Relaxed structures: Al0.625Ga0.375N/Al0.75Ga0.25N on AlN(10−10)

Each layer is strained to the substrate's lattice, and an alloy is one quasirandom cell.

A superlattice of the two layers (Al44Ga20N64), relaxed in r2SCAN:
128
Lattice="9.94 0 0 0 6.204 0 0 0 21.7993" pbc="T T T"
Al 3.708 1.546 0.897
N 0.682 1.55 0.907
N 5.604 1.55 0.891
Ga 8.681 1.55 0.911
N 0.695 4.654 0.911
Al 3.696 4.657 0.903
N 5.583 4.654 0.943
Ga 8.697 4.653 0.921
Al 1.237 0.003 1.825
N 3.113 0.004 1.786
Al 6.182 0.005 1.809
Al 1.238 3.099 1.822
N 3.114 3.098 1.774
Al 6.182 3.097 1.807
N 8.06 0 1.872
N 8.06 3.102 1.87
N 0.651 0 3.626
Ga 3.695 0.001 3.635
N 5.622 0.003 3.591
Al 8.706 0 3.632
N 0.652 3.101 3.624
Ga 3.695 3.101 3.63
N 5.621 3.099 3.589
Al 8.706 3.101 3.631
N 8.156 1.551 4.525
N 8.155 4.652 4.523
Al 1.214 1.551 4.553
N 3.088 1.552 4.6
Ga 6.215 1.551 4.559
Al 1.215 4.653 4.551
N 3.089 4.652 4.598
Ga 6.213 4.652 4.554
N 0.696 1.551 6.371
Al 3.702 1.551 6.372
N 5.591 1.551 6.4
Ga 8.701 1.551 6.381
N 0.696 4.653 6.37
Al 3.702 4.653 6.372
N 5.592 4.653 6.398
Ga 8.701 4.653 6.38
Al 1.242 0 7.287
N 3.116 0 7.254
Al 6.185 0 7.281
N 8.064 0 7.331
Al 1.241 3.102 7.286
N 3.115 3.102 7.252
Al 6.186 3.102 7.28
N 8.064 3.102 7.33
N 0.652 0 9.089
Ga 3.695 0 9.107
N 5.622 0.001 9.062
Al 8.706 0.001 9.094
N 0.651 3.102 9.087
Ga 3.695 3.102 9.102
N 5.622 3.101 9.061
Al 8.705 3.101 9.093
Al 1.213 1.552 10.016
Ga 6.211 1.552 10.031
N 8.154 1.552 9.986
Al 1.212 4.652 10.015
Ga 6.213 4.653 10.026
N 8.154 4.653 9.984
N 3.087 1.554 10.072
N 3.085 4.65 10.07
N 0.695 1.555 11.835
Al 3.695 1.556 11.846
Ga 8.696 1.555 11.842
N 0.693 4.649 11.833
Al 3.695 4.648 11.843
Ga 8.695 4.649 11.839
N 5.585 1.552 11.874
N 5.584 4.654 11.863
N 3.108 0 12.712
Al 1.234 6.203 12.746
Al 6.18 6.201 12.748
N 8.06 0 12.784
Al 1.245 3.103 12.752
N 3.128 3.103 12.764
Al 6.165 3.107 12.758
N 8.047 3.102 12.79
N 0.635 3.105 14.545
N 5.573 3.14 14.541
Al 8.688 3.108 14.55
N 0.64 6.2 14.546
N 5.633 6.167 14.538
Al 3.693 3.106 14.561
Ga 3.698 6.2 14.556
Al 8.686 6.197 14.551
N 8.138 1.552 15.43
N 8.078 4.65 15.429
Al 1.215 1.553 15.458
N 3.1 1.584 15.486
Ga 6.193 1.557 15.466
N 3.095 4.619 15.492
Al 6.189 4.647 15.47
Al 1.218 4.65 15.462
N 0.693 1.548 17.273
Ga 8.691 1.548 17.282
Al 3.689 1.55 17.274
N 5.576 1.552 17.305
N 0.681 4.656 17.271
Al 3.702 4.654 17.271
N 5.598 4.653 17.266
Ga 8.677 4.655 17.274
N 3.106 3.105 18.146
Al 6.162 0 18.184
N 8.044 0 18.229
Al 1.23 3.104 18.185
Al 6.176 3.103 18.177
N 8.056 3.102 18.225
Al 1.241 6.202 18.187
N 3.127 6.201 18.185
N 0.635 0.003 19.98
Al 3.693 0.003 19.985
N 5.573 0.035 19.968
Al 8.688 0.005 19.986
N 0.64 3.099 19.985
Ga 3.698 3.1 19.99
N 5.632 3.069 19.968
Al 8.686 3.096 19.99
Al 1.219 1.547 20.897
N 3.097 1.513 20.918
Al 6.19 1.544 20.894
N 8.079 1.548 20.866
Al 1.217 4.657 20.896
N 3.102 4.69 20.916
Ga 6.194 4.66 20.9
N 8.139 4.655 20.87
